Relaxed point defects in Se2O5 (P21/c)

Each is one defect in a periodic cell, named by the atoms that it adds and removes. Nearby atoms may have rearranged, and its site needn't be the most stable one. Unless it was free, the lattice is the bulk crystal's, which may come from another functional.

As in place of one Se atom (AsO80Se31, charge -1), loosely relaxed in r2SCAN+rVV10:
112
Lattice="8.9885 -6.9557 -0.0303 8.9885 6.9557 -0.0303 -0.5154 0 13.5801" pbc="T T T"
O 9.945 -5.642 0.359
O 14.371 1.089 0.442
O 5.436 1.054 0.485
O 9.884 1.056 0.476
O 7.911 -4.044 1.565
O 7.99 2.743 1.576
O 3.55 2.754 1.611
O 12.469 2.75 1.597
As 8.913 -5.383 1.667
Se 4.467 1.431 1.726
Se 8.853 1.381 1.7
Se 13.404 1.44 1.692
Se 8.225 -1.986 1.801
O 9.828 -1.982 1.838
Se 12.725 -1.701 1.83
O 9.835 5.331 1.835
Se 8.229 5.402 1.813
O 5.315 -1.78 1.905
Se 3.715 -1.696 1.864
O 14.326 -1.742 1.866
O 16.824 0.225 1.902
O 7.889 0.086 2.117
O 12.332 0.141 2.068
O 3.364 0.155 2.093
O 9.987 -5.397 3.033
O 14.476 1.483 3.045
O 5.521 1.471 3.091
O 9.969 1.521 3.062
O 7.726 -2.126 3.633
O 12.229 -1.993 3.638
O 3.213 -1.973 3.676
O 7.747 5.125 3.687
O 5.347 -3.339 4.641
O 5.387 3.624 4.65
O 9.837 3.653 4.603
O 9.905 -3.335 4.676
O 7.902 -5.255 4.769
Se 9.509 -5.212 4.803
O 7.85 1.746 4.803
O 12.384 1.695 4.829
Se 9.455 1.795 4.811
O 3.418 1.714 4.853
Se 5.019 1.776 4.892
Se 13.984 1.771 4.856
Se 8.788 -2.076 4.99
Se 4.277 -2.044 5.032
Se 13.292 -2.043 4.998
O 9.678 -0.731 5.05
Se 8.802 4.966 5.021
O 5.224 -0.742 5.147
O 14.221 -0.729 5.111
O 0.801 -0.718 5.214
O 7.811 -2.406 6.245
O 12.319 -2.405 6.241
O 3.311 -2.412 6.278
O 7.837 4.598 6.276
O 9.685 -4.637 7.22
O 14.137 2.405 7.241
O 5.168 2.409 7.284
O 9.656 2.386 7.299
O 16.737 0.709 8.321
O 3.267 0.727 8.414
O 12.243 0.734 8.399
Se 8.759 -4.983 8.508
O 7.727 0.754 8.469
Se 4.193 2.043 8.525
Se 13.178 2.045 8.493
Se 8.679 2.053 8.544
Se 8.006 -1.874 8.595
O 9.609 -1.78 8.623
Se 12.466 -1.784 8.622
Se 8.011 5.216 8.63
Se 3.482 -1.777 8.658
O 5.083 -1.72 8.7
O 14.067 -1.716 8.672
O 9.613 5.266 8.671
O 7.617 -3.66 8.768
O 12.094 -3.625 8.864
O 12.097 3.337 8.874
O 7.623 3.38 8.896
O 9.695 -5.002 9.88
O 5.248 2.001 9.89
O 9.717 2.009 9.923
O 14.241 2.002 9.854
O 11.948 -1.488 10.427
O 7.509 5.536 10.449
O 7.503 -1.612 10.451
O 2.968 -1.482 10.467
O 9.568 -0.16 11.429
O 5.119 -0.146 11.44
O 14.085 -0.135 11.403
O 0.62 -0.139 11.638
O 12.113 1.773 11.607
Se 4.746 1.701 11.697
O 7.598 1.747 11.681
Se 9.199 1.671 11.731
Se 13.713 1.709 11.658
O 3.145 1.76 11.667
Se 8.529 -1.49 11.813
Se 4.037 -1.434 11.822
Se 13.01 -1.432 11.784
Se 8.521 5.508 11.839
O 7.631 -5.159 11.865
O 4.963 -2.751 11.929
O 13.95 -2.739 11.891
O 9.451 4.193 11.931
Se 9.228 -5.255 11.961
O 9.534 -2.75 11.977
O 7.53 -1.163 13.045
O 12.044 -1.065 13.03
O 3.069 -1.072 13.068
O 7.488 5.825 13.053

As in place of one Se atom (AsO80Se31, charge +1), loosely relaxed in r2SCAN+rVV10:
112
Lattice="8.9885 -6.9557 -0.0303 8.9885 6.9557 -0.0303 -0.5154 0 13.5801" pbc="T T T"
O 9.846 -5.517 0.099
O 14.392 1.081 0.447
O 5.464 1.071 0.474
O 9.914 1.14 0.462
O 7.808 -4.054 1.304
Se 8.822 -5.292 1.471
O 3.553 2.77 1.55
O 8.003 2.821 1.597
O 12.496 2.755 1.6
Se 13.432 1.445 1.699
Se 4.473 1.455 1.698
Se 8.958 1.506 1.715
Se 3.774 -1.679 1.83
O 9.801 -1.742 1.841
Se 12.774 -1.69 1.832
Se 8.205 -1.631 1.836
O 9.892 5.104 1.794
Se 8.3 5.173 1.771
O 5.376 -1.721 1.87
O 14.375 -1.734 1.878
O 17.002 0.283 1.889
O 12.359 0.142 2.068
O 3.37 0.172 2.065
O 7.861 0.221 2.062
O 9.98 -5.024 2.708
O 5.512 1.511 3.073
O 14.498 1.492 3.057
O 10.002 1.551 3.071
O 3.262 -1.972 3.632
O 7.798 5.009 3.554
O 7.769 -1.973 3.735
O 12.261 -1.988 3.65
Se 9.563 -5.083 4.64
O 7.969 -5.156 4.709
O 5.371 -3.328 4.658
O 5.415 3.639 4.675
O 9.91 3.689 4.654
O 9.936 -3.265 4.807
O 12.371 1.72 4.809
O 3.398 1.767 4.833
O 0.816 -0.626 4.93
Se 5.002 1.808 4.882
O 7.908 1.806 4.865
Se 13.971 1.787 4.864
Se 9.507 1.859 4.908
Se 8.857 5.024 4.943
Se 4.299 -2.019 5.011
Se 13.322 -2.015 5.007
Se 8.812 -1.967 5.067
O 5.249 -0.719 5.111
O 14.266 -0.709 5.09
O 9.737 -0.661 5.222
O 3.311 -2.362 6.246
O 7.889 4.759 6.205
O 7.811 -2.35 6.317
O 12.356 -2.36 6.26
O 14.092 2.372 7.237
O 5.224 2.407 7.271
O 9.633 2.355 7.293
O 9.765 -4.906 7.517
O 7.675 0.646 8.304
O 3.329 0.713 8.403
O 12.185 0.716 8.379
O 7.52 -3.734 8.549
Se 7.959 -1.949 8.474
Se 8.648 1.915 8.504
Se 4.25 2.032 8.512
Se 13.111 2.034 8.482
O 9.551 -1.868 8.575
Se 3.499 -1.775 8.646
Se 12.519 -1.802 8.641
Se 8.69 -5.008 8.701
O 5.1 -1.776 8.714
O 14.119 -1.727 8.683
Se 8.028 5.131 8.708
O 9.621 5.248 8.715
O 12.135 -3.642 8.837
O 16.746 0.643 8.843
O 12.037 3.344 8.837
O 7.712 3.244 9.046
O 9.734 1.611 9.85
O 5.283 2.002 9.888
O 14.154 2.008 9.851
O 9.461 -4.55 10.222
O 2.953 -1.424 10.431
O 12.007 -1.558 10.459
O 7.521 5.444 10.493
O 7.489 -2.07 10.566
O 5.112 -0.149 11.449
O 14.099 -0.133 11.431
O 0.439 0.216 11.466
O 9.603 -0.669 11.583
Se 9.273 1.337 11.628
O 7.683 1.483 11.622
O 12.005 1.647 11.565
O 3.14 1.794 11.649
Se 4.737 1.708 11.695
Se 13.609 1.699 11.653
Se 13.075 -1.463 11.812
Se 3.979 -1.4 11.818
Se 8.601 5.655 11.825
As 8.756 -5.066 11.865
O 7.139 -5.017 11.895
Se 8.419 -1.844 11.909
O 9.66 4.453 11.893
O 4.842 -2.753 11.97
O 5.065 4.214 11.951
O 9.314 -3.254 12.366
O 3.012 -0.975 13.048
O 7.47 -1.366 13.14
O 12.082 -1.142 13.054
O 7.608 5.932 13.075

As in place of one Se atom (AsO80Se31, atomic moments summing to 0.8 μB), loosely relaxed in r2SCAN+rVV10:
112
Lattice="8.9885 -6.9557 -0.0303 8.9885 6.9557 -0.0303 -0.5154 0 13.5801" pbc="T T T"
O 9.913 -5.807 0.375
O 5.415 1.084 0.489
O 9.915 1.089 0.475
O 14.417 1.077 0.453
O 7.998 -4.189 1.559
O 3.5 2.742 1.629
O 12.502 2.742 1.585
O 7.996 2.752 1.608
Se 8.952 -5.486 1.667
Se 4.437 1.433 1.732
Se 8.94 1.447 1.719
Se 13.442 1.435 1.694
Se 8.252 -1.701 1.844
Se 12.744 -1.702 1.826
Se 8.259 5.267 1.82
O 5.356 -1.759 1.903
O 9.853 -1.765 1.886
O 14.345 -1.764 1.868
Se 3.755 -1.709 1.86
O 9.858 5.2 1.853
O 16.865 0.159 1.955
O 3.359 0.133 2.087
O 7.872 0.143 2.088
O 12.365 0.138 2.068
O 9.999 -5.462 3.016
O 5.49 1.473 3.097
O 9.997 1.504 3.079
O 14.493 1.486 3.061
O 12.226 -1.992 3.632
O 3.235 -1.99 3.667
O 7.742 -2.009 3.654
O 7.745 5.023 3.654
O 9.856 3.633 4.648
O 9.865 -3.355 4.673
O 5.361 -3.344 4.656
O 5.363 3.61 4.658
O 12.364 1.712 4.818
O 7.886 -5.254 4.874
Se 9.484 -5.179 4.888
O 3.375 1.711 4.861
O 7.881 1.723 4.851
Se 4.976 1.771 4.902
Se 9.481 1.796 4.887
Se 13.964 1.773 4.866
Se 4.288 -2.044 5.032
Se 8.788 -2.042 5.021
Se 13.279 -2.043 4.997
Se 8.789 4.943 5.015
O 5.232 -0.739 5.14
O 9.738 -0.745 5.12
O 14.219 -0.737 5.106
O 0.757 -0.718 5.176
O 12.302 -2.398 6.239
O 3.312 -2.4 6.274
O 7.807 -2.393 6.261
O 7.811 4.584 6.257
O 14.138 2.406 7.233
O 9.685 -4.588 7.288
O 5.148 2.394 7.279
O 9.658 2.396 7.267
O 7.754 -6.228 8.404
O 3.222 0.743 8.412
O 7.734 0.73 8.391
O 12.228 0.743 8.371
Se 8.693 -4.92 8.53
Se 4.167 2.046 8.522
Se 8.676 2.034 8.504
Se 13.173 2.046 8.484
Se 7.982 -1.786 8.636
Se 12.479 -1.764 8.622
Se 7.992 5.182 8.637
Se 3.49 -1.766 8.658
O 5.09 -1.696 8.697
O 9.583 -1.726 8.671
O 14.081 -1.711 8.659
O 9.592 5.243 8.673
O 7.59 -3.621 8.824
O 12.088 -3.605 8.859
O 7.61 3.337 8.877
O 12.106 3.345 8.876
O 14.243 1.977 9.835
O 9.683 -4.929 9.936
O 5.215 1.994 9.888
O 9.734 1.962 9.869
O 11.972 -1.469 10.424
O 2.973 -1.473 10.458
O 7.481 -1.521 10.456
O 7.489 5.464 10.452
O 14.12 -0.145 11.426
O 9.612 -0.178 11.462
O 0.571 -0.103 11.518
O 5.095 -0.128 11.464
Se 13.726 1.705 11.648
O 7.632 1.751 11.641
O 12.123 1.75 11.594
As 9.061 -5.273 11.696
O 7.423 -5.192 11.672
Se 4.694 1.714 11.7
Se 9.232 1.676 11.674
O 3.093 1.764 11.666
Se 8.538 -1.483 11.816
Se 4.03 -1.435 11.823
Se 13.029 -1.429 11.789
Se 8.549 5.494 11.812
O 9.479 -2.799 11.919
O 4.974 -2.739 11.919
O 13.951 -2.748 11.896
O 9.536 4.221 11.869
O 12.052 -1.07 13.03
O 3.052 -1.092 13.068
O 7.558 -1.131 13.058
O 7.551 5.773 13.062

N in place of one O atom (NO79Se32, charge -1), loosely relaxed in r2SCAN+rVV10:
112
Lattice="8.9885 -6.9557 -0.0303 8.9885 6.9557 -0.0303 -0.5154 0 13.5801" pbc="T T T"
O 14.437 1.248 0.461
O 9.875 1.522 0.483
O 10.044 -5.351 0.577
O 5.281 1.535 0.555
O 16.913 0.14 1.485
O 14.256 -1.729 1.712
Se 8.214 -1.603 1.695
O 9.821 -1.619 1.721
Se 13.456 1.461 1.726
Se 8.273 5.22 1.732
Se 8.932 -5.442 1.757
Se 3.759 -1.607 1.828
O 7.789 0.223 1.76
O 12.287 0.173 1.76
Se 8.892 1.562 1.764
O 12.569 2.804 1.831
O 9.871 5.157 1.766
Se 12.661 -1.663 1.904
O 5.36 -1.601 1.859
O 3.289 0.216 1.944
Se 4.368 1.562 1.881
O 7.935 -4.19 1.978
O 7.91 2.829 1.999
O 12.395 -4.119 2.129
O 14.43 1.213 3.121
O 9.913 1.318 3.116
O 9.838 -5.785 3.185
O 5.442 1.311 3.202
O 7.754 -1.773 3.553
O 3.258 -1.819 3.655
O 12.306 -1.657 3.716
O 7.826 5.312 3.68
O 9.729 -3.421 4.449
O 5.272 -3.402 4.504
O 5.287 3.587 4.541
O 9.753 3.599 4.518
Se 8.765 -2.047 4.922
O 12.366 1.589 4.916
Se 13.961 1.727 4.926
Se 9.462 1.78 4.941
O 7.823 -5.365 5.02
Se 9.418 -5.233 4.968
Se 4.295 -2.06 5.011
O 3.405 1.584 5.038
O 7.867 1.629 4.953
Se 4.998 1.724 5.014
Se 8.78 4.956 5.05
Se 13.338 -2.04 5.078
O 5.301 -0.819 5.236
O 9.793 -0.826 5.154
O 14.333 -0.801 5.348
O 0.833 -0.801 5.398
O 7.748 -2.44 6.112
O 3.286 -2.453 6.215
O 12.281 -2.463 6.219
O 7.784 4.52 6.247
O 9.708 2.472 7.198
O 14.151 2.566 7.179
O 9.666 -4.386 7.272
O 5.174 2.522 7.263
O 7.661 0.806 8.013
O 12.211 0.888 8.194
O 3.152 0.909 8.269
Se 8.696 1.994 8.385
Se 13.182 2.156 8.422
Se 7.873 -1.576 8.521
O 5.026 -1.5 8.543
O 14.099 -1.478 8.537
Se 4.156 2.154 8.481
Se 8.757 -4.649 8.595
Se 3.432 -1.64 8.575
Se 12.499 -1.573 8.613
O 9.484 -1.531 8.572
O 8.001 -6.067 8.74
O 9.653 5.237 8.728
O 7.537 -3.454 8.803
Se 8.052 5.164 8.786
O 7.702 3.286 8.936
O 12.16 3.455 8.928
O 12.212 -3.475 8.967
O 9.715 1.574 9.684
O 14.275 1.937 9.724
O 5.249 1.875 9.799
O 9.794 -4.331 9.939
O 7.379 -1.174 10.245
O 12.067 -1.206 10.343
O 2.977 -1.212 10.369
O 7.589 5.339 10.538
O 14.326 -0.096 11.436
O 3.139 1.74 11.535
O 9.611 3.76 11.51
O 4.944 -2.727 11.572
O 13.956 -2.7 11.571
Se 8.398 -1.677 11.631
O 9.573 -0.355 11.64
O 5.161 -0.084 11.577
Se 9.253 1.483 11.592
O 7.651 1.584 11.561
O 12.241 1.605 11.592
Se 13.852 1.662 11.577
Se 4.742 1.752 11.605
Se 9.278 -5.06 11.671
Se 4.051 -1.397 11.715
O 7.732 -4.538 11.81
Se 13.085 -1.35 11.803
Se 8.634 5.004 11.946
O 0.455 -0.6 12.295
N 10.024 -3.327 12.917
O 7.409 -1.325 12.89
O 11.172 -3.123 13.034
O 3.116 -1.204 13.02
O 7.512 4.648 13.109

N in place of one O atom (NO79Se32, charge +1), loosely relaxed in r2SCAN+rVV10:
112
Lattice="8.9885 -6.9557 -0.0303 8.9885 6.9557 -0.0303 -0.5154 0 13.5801" pbc="T T T"
N 10.375 -3.346 0.043
O 14.483 1.303 0.482
O 10.024 1.457 0.471
O 9.899 -5.321 0.56
O 5.419 1.444 0.584
O 9.869 -1.814 1.663
Se 8.232 -1.649 1.74
O 7.935 0.171 1.738
O 16.882 0.17 1.681
Se 3.804 -1.62 1.849
O 12.402 0.19 1.83
Se 9.042 1.52 1.753
Se 13.531 1.525 1.769
Se 8.323 5.221 1.835
O 9.922 5.194 1.842
Se 8.879 -5.417 1.863
O 5.408 -1.631 1.863
O 14.486 -1.628 1.923
Se 4.495 1.513 1.901
O 8.046 2.779 1.945
O 12.59 2.828 1.868
O 7.928 -4.129 2.046
Se 12.881 -1.602 1.977
O 3.358 0.213 1.953
O 12.548 -4.136 2.096
O 10.038 1.274 3.121
O 9.934 -5.702 3.177
O 5.536 1.274 3.249
O 14.511 1.301 3.16
O 7.881 -1.739 3.557
O 7.837 5.17 3.65
O 3.316 -1.796 3.685
O 12.366 -1.694 3.721
O 9.844 -3.397 4.488
O 9.843 3.553 4.526
O 5.334 -3.369 4.571
O 5.326 3.559 4.581
O 7.944 1.548 4.902
O 12.409 1.622 4.924
Se 9.536 1.686 4.943
O 7.897 -5.323 4.973
Se 9.491 -5.224 4.999
Se 8.895 -2.031 4.95
O 3.432 1.556 5.002
Se 5.025 1.682 5.042
Se 14.002 1.762 4.976
Se 8.858 4.871 5.026
Se 13.382 -2.072 5.118
Se 4.336 -2.034 5.051
O 9.915 -0.798 5.167
O 5.346 -0.793 5.29
O 9.809 6.14 5.312
O 14.371 -0.828 5.391
O 7.831 -2.376 6.111
O 12.283 -2.484 6.222
O 3.299 -2.417 6.235
O 7.805 4.422 6.18
O 9.58 -4.418 7.203
O 9.66 2.411 7.196
O 14.127 2.586 7.201
O 5.135 2.555 7.311
O 16.525 0.849 8.025
O 7.597 0.788 8.095
O 12.207 0.864 8.218
O 3.189 0.842 8.271
Se 8.518 -4.863 8.358
Se 8.638 2.005 8.395
Se 13.141 2.163 8.428
Se 7.917 -1.549 8.52
Se 4.102 2.154 8.5
Se 7.927 5.188 8.46
O 9.516 5.365 8.457
Se 3.452 -1.643 8.573
O 5.05 -1.56 8.583
O 9.518 -1.465 8.569
Se 12.43 -1.627 8.672
O 14.033 -1.602 8.676
O 12.04 -3.534 8.929
O 7.661 3.341 8.881
O 12.096 3.458 8.889
O 7.695 -3.535 9.013
O 9.619 -5.308 9.662
O 9.648 1.666 9.723
O 14.217 2.009 9.753
O 5.158 1.998 9.872
O 7.416 -1.168 10.234
O 7.469 5.59 10.284
O 11.911 -1.313 10.395
O 2.966 -1.232 10.363
Se 9.159 -5.417 11.44
O 14.141 -0.065 11.401
O 9.519 4.102 11.429
O 7.557 -5.296 11.504
O 4.945 -2.675 11.645
Se 8.495 -1.624 11.584
O 0.607 -0.229 11.617
O 5.097 -0.031 11.584
Se 9.206 1.594 11.622
O 7.608 1.705 11.634
O 12.133 1.712 11.597
Se 13.746 1.721 11.582
Se 8.507 5.34 11.626
Se 4.007 -1.372 11.735
O 9.579 -0.224 11.662
O 3.065 1.822 11.677
Se 4.678 1.795 11.671
O 13.761 -2.615 11.933
Se 12.894 -1.242 11.895
O 7.491 -1.461 12.858
O 7.573 5.439 12.937
O 3.037 -1.172 13.017
O 10.978 -3.36 13.511

N in place of one O atom (NO79Se32, charge +3), loosely relaxed in r2SCAN+rVV10:
112
Lattice="8.9885 -6.9557 -0.0303 8.9885 6.9557 -0.0303 -0.5154 0 13.5801" pbc="T T T"
O 5.615 0.908 0.474
O 9.952 1.003 0.505
O 14.372 1.026 0.625
Se 16.439 1.099 0.67
O 7.806 -4.39 1.266
N 10.89 -5.026 1.394
O 3.7 2.629 1.478
O 7.977 2.673 1.54
O 12.414 2.721 1.525
Se 4.698 1.297 1.739
Se 8.965 1.413 1.73
O 9.792 -1.978 1.779
Se 8.2 -1.747 1.793
O 5.338 -1.894 1.925
Se 3.74 -1.802 1.891
Se 12.759 -1.708 1.855
O 14.357 -1.736 1.904
Se 13.349 1.464 1.901
Se 8.219 5.171 1.933
O 16.93 0.14 2.034
O 9.818 5.173 2.003
O 3.479 0.139 2.129
O 10.329 -4.562 2.234
O 7.96 0.071 2.182
O 12.322 0.137 2.207
O 5.626 1.552 3.096
O 10.007 1.607 3.079
O 14.436 1.637 3.151
O 7.734 -2.151 3.6
O 12.225 -2.127 3.596
O 3.24 -2.082 3.668
O 7.686 4.985 3.726
O 9.82 -3.372 4.821
O 9.775 -0.715 4.81
O 5.366 3.632 4.767
O 9.838 3.665 4.755
O 5.384 -3.284 4.867
O 7.868 1.716 4.858
O 3.372 1.773 4.863
Se 9.465 1.799 4.903
Se 8.766 -1.962 4.961
Se 13.232 -2.026 5.014
O 5.21 -0.659 5.016
O 14.133 -0.695 5.029
Se 4.963 1.836 5.031
O 12.335 1.838 5.012
O 7.78 -5.145 5.138
Se 4.274 -1.968 5.06
Se 13.928 1.886 5.14
Se 8.748 4.946 5.096
O 9.634 6.281 5.239
Se 9.363 -5.063 5.344
O 12.23 -2.346 6.241
O 3.262 -2.214 6.296
O 7.832 -2.113 6.269
O 7.738 4.546 6.319
O 9.592 -4.593 7.19
O 14.084 2.521 7.249
O 9.607 2.251 7.294
O 5.116 2.424 7.254
O 16.544 0.673 7.949
O 12.181 0.737 8.209
O 3.202 0.72 8.307
Se 8.445 -5.01 8.408
Se 13.058 2.065 8.448
O 7.647 0.686 8.502
Se 4.134 2.028 8.5
Se 7.974 5.129 8.543
O 9.567 5.234 8.509
Se 12.473 -1.766 8.642
Se 8.695 1.982 8.596
Se 3.466 -1.684 8.665
O 14.072 -1.72 8.652
O 5.064 -1.643 8.694
Se 8.004 -1.394 8.665
O 9.598 -1.423 8.669
O 7.682 -3.679 8.947
O 12.059 -3.646 8.88
O 12.058 3.348 8.916
O 7.631 3.276 8.962
O 9.63 -5.475 9.6
O 5.22 1.917 9.827
O 14.184 1.883 9.765
O 9.754 1.834 9.902
O 11.994 -1.461 10.44
O 7.518 -1.368 10.446
O 7.599 5.618 10.416
O 2.961 -1.411 10.455
Se 9.34 -5.346 11.437
O 5.146 -0.175 11.448
O 14.143 -0.154 11.478
Se 13.684 1.685 11.542
O 7.735 -5.294 11.607
O 9.682 -0.175 11.589
O 12.085 1.694 11.55
O 0.743 -0.168 11.734
O 3.169 1.716 11.692
Se 4.772 1.651 11.663
O 7.661 1.696 11.736
O 4.964 -2.79 11.802
Se 4.048 -1.462 11.804
Se 8.558 -1.452 11.844
Se 13.07 -1.476 11.797
Se 9.258 1.647 11.801
O 9.524 4.149 11.796
Se 8.583 5.455 11.793
O 9.438 -2.799 11.873
O 5.029 4.179 11.869
O 3.117 -1.148 13.088
O 7.532 -1.143 13.06
O 12.108 -1.145 13.059
O 7.624 5.721 13.077

N in place of one O atom (NO79Se32, atomic moments summing to 0.7 μB), loosely relaxed in r2SCAN+rVV10:
112
Lattice="8.9885 -6.9557 -0.0303 8.9885 6.9557 -0.0303 -0.5154 0 13.5801" pbc="T T T"
O 9.968 -5.624 0.545
O 14.474 1.3 0.497
O 9.909 1.48 0.496
O 5.328 1.542 0.58
Se 8.948 -5.484 1.798
O 14.33 -1.721 1.792
Se 3.778 -1.623 1.834
O 5.38 -1.643 1.842
Se 8.24 -1.62 1.77
O 9.848 -1.639 1.791
O 7.806 0.207 1.785
O 12.337 0.187 1.781
O 16.833 0.154 1.81
Se 8.926 1.53 1.777
Se 13.485 1.493 1.763
Se 8.266 5.253 1.849
O 8.036 -4.16 1.913
O 3.324 0.204 1.941
Se 4.402 1.552 1.899
O 12.572 2.815 1.887
O 9.868 5.214 1.861
Se 12.733 -1.641 1.968
O 7.97 2.812 1.999
O 12.423 -4.136 2.148
O 9.956 1.26 3.13
O 9.947 -5.704 3.194
O 14.456 1.239 3.162
O 5.474 1.298 3.23
O 7.783 -1.77 3.608
O 3.295 -1.814 3.67
O 7.785 5.148 3.675
O 12.349 -1.64 3.764
O 5.305 -3.402 4.546
O 9.793 -3.392 4.487
O 9.814 3.533 4.518
O 5.299 3.571 4.569
O 7.905 1.559 4.935
Se 9.501 1.673 4.938
O 7.874 -5.341 4.953
Se 9.47 -5.223 4.96
Se 4.322 -2.059 5.03
Se 8.809 -2.049 4.969
O 3.418 1.556 5.029
O 12.39 1.592 4.95
Se 5.011 1.689 5.022
Se 13.985 1.726 4.967
Se 8.832 4.855 5.024
Se 13.37 -2.059 5.127
O 9.825 -0.813 5.205
O 5.33 -0.817 5.26
O 9.799 6.116 5.294
O 14.374 -0.828 5.413
O 12.283 -2.479 6.241
O 3.295 -2.442 6.223
O 7.791 -2.437 6.16
O 7.806 4.412 6.202
O 9.693 2.438 7.208
O 14.14 2.569 7.214
O 9.6 -4.405 7.274
O 5.165 2.557 7.288
O 7.634 0.807 8.077
O 3.195 0.867 8.242
O 12.199 0.877 8.23
O 7.627 -6.097 8.267
Se 8.664 2.02 8.397
Se 13.156 2.159 8.444
Se 8.593 -4.821 8.478
Se 4.144 2.151 8.486
Se 7.953 5.205 8.493
O 9.546 5.367 8.506
Se 3.462 -1.639 8.563
Se 7.93 -1.578 8.552
O 5.059 -1.545 8.554
O 9.534 -1.494 8.626
O 14.061 -1.531 8.585
Se 12.46 -1.604 8.652
O 7.687 3.352 8.894
O 12.127 3.464 8.92
O 7.673 -3.498 9.048
O 12.136 -3.518 8.967
O 9.672 1.672 9.731
O 9.699 -5.104 9.807
O 5.23 1.906 9.821
O 14.229 1.984 9.767
O 7.399 -1.132 10.242
O 2.993 -1.21 10.345
O 7.459 5.553 10.288
O 12.012 -1.263 10.391
O 14.255 -0.067 11.425
O 9.495 4.059 11.444
O 0.608 -0.287 11.546
Se 9.281 -5.409 11.603
O 4.934 -2.705 11.616
O 13.981 -2.664 11.642
Se 8.439 -1.609 11.624
O 5.139 -0.072 11.612
Se 9.21 1.572 11.618
O 12.177 1.646 11.637
O 7.611 1.691 11.598
Se 13.788 1.695 11.611
O 3.126 1.793 11.574
Se 4.732 1.771 11.623
Se 8.512 5.324 11.633
O 7.689 -5.187 11.675
Se 4.024 -1.383 11.724
O 9.574 -0.238 11.66
Se 13.068 -1.337 11.842
O 7.437 -1.366 12.883
O 7.573 5.437 12.942
O 3.038 -1.193 12.995
N 10.024 -3.253 13.116
O 11.16 -3.055 13.27

N in place of one O atom (NO79Se32, charge +2, atomic moments summing to 0.7 μB), loosely relaxed in r2SCAN+rVV10:
112
Lattice="8.9885 -6.9557 -0.0303 8.9885 6.9557 -0.0303 -0.5154 0 13.5801" pbc="T T T"
O 5.634 0.907 0.457
O 9.932 1.07 0.488
O 14.412 1.019 0.595
Se 7.609 -5.613 0.928
N 10.176 -5.282 1.131
O 3.831 2.755 1.406
O 7.983 2.75 1.561
O 12.455 2.714 1.56
Se 4.666 1.391 1.662
Se 8.957 1.479 1.728
O 7.539 -4.236 1.769
O 9.762 -1.959 1.825
Se 12.769 -1.783 1.838
Se 8.179 -1.697 1.833
Se 13.323 1.387 1.812
Se 3.742 -1.669 1.888
O 14.364 -1.705 1.931
O 5.338 -1.783 1.957
O 12.254 0.079 2.032
O 3.434 0.203 2
Se 8.203 5.296 1.961
O 9.805 5.29 2.01
O 10.302 -4.793 2.152
O 7.969 0.145 2.188
O 16.883 0.206 2.197
O 5.601 1.427 3.086
O 10.026 1.646 3.067
O 14.355 1.413 3.157
O 12.218 -2.093 3.609
O 7.694 -2.018 3.647
O 3.208 -1.9 3.699
O 7.684 5.03 3.764
O 5.292 -3.354 4.683
O 5.363 3.577 4.671
O 9.838 3.701 4.748
O 9.79 -3.353 4.753
O 3.379 1.687 4.783
O 7.883 1.739 4.827
O 9.789 -0.697 4.906
Se 4.976 1.743 4.903
Se 9.48 1.832 4.883
Se 13.25 -2.097 5.007
Se 8.764 -1.937 4.984
O 12.292 1.729 4.975
Se 13.891 1.794 5.014
O 7.781 -5.147 5.121
Se 4.26 -2.014 5.063
O 14.15 -0.768 5.129
Se 8.741 4.967 5.129
O 5.246 -0.743 5.185
Se 9.366 -5.049 5.285
O 9.626 6.298 5.314
O 12.252 -2.473 6.227
O 3.27 -2.354 6.299
O 7.84 -2.156 6.29
O 7.744 4.528 6.349
O 9.619 -4.572 7.148
O 5.153 2.367 7.249
O 14.13 2.467 7.235
O 9.62 2.286 7.294
O 16.588 0.702 7.973
O 3.233 0.688 8.347
O 12.234 0.714 8.273
Se 8.495 -4.973 8.387
Se 13.128 2.041 8.447
O 7.675 0.7 8.483
Se 4.183 1.989 8.494
Se 12.501 -1.826 8.607
O 14.101 -1.774 8.63
Se 3.498 -1.75 8.647
Se 8.022 -1.412 8.648
O 9.617 -1.423 8.645
Se 8.709 1.997 8.592
Se 7.975 5.126 8.584
O 9.569 5.228 8.574
O 5.097 -1.701 8.68
O 12.092 -3.674 8.857
O 7.714 -3.641 8.917
O 12.09 3.323 8.882
O 7.631 3.285 8.972
O 9.683 -5.393 9.588
O 5.244 1.907 9.843
O 14.228 1.921 9.792
O 9.76 1.869 9.906
O 12.004 -1.528 10.415
O 7.548 -1.348 10.433
O 2.991 -1.493 10.459
O 7.56 5.602 10.462
Se 9.37 -5.32 11.433
O 5.156 -0.2 11.432
O 14.133 -0.175 11.402
O 7.769 -5.237 11.603
O 9.704 -0.149 11.601
O 12.12 1.705 11.575
Se 13.721 1.658 11.565
O 0.743 -0.162 11.666
Se 4.788 1.627 11.679
O 3.184 1.696 11.696
O 7.665 1.69 11.734
O 5.016 -2.808 11.835
O 9.475 -2.776 11.837
Se 4.074 -1.496 11.802
Se 13.085 -1.506 11.762
Se 8.582 -1.437 11.833
Se 9.261 1.667 11.812
O 5.071 4.166 11.84
Se 8.529 5.528 11.856
O 9.408 4.188 11.995
O 12.135 -1.174 13.03
O 3.13 -1.172 13.074
O 7.553 -1.155 13.05
O 7.59 5.966 13.11
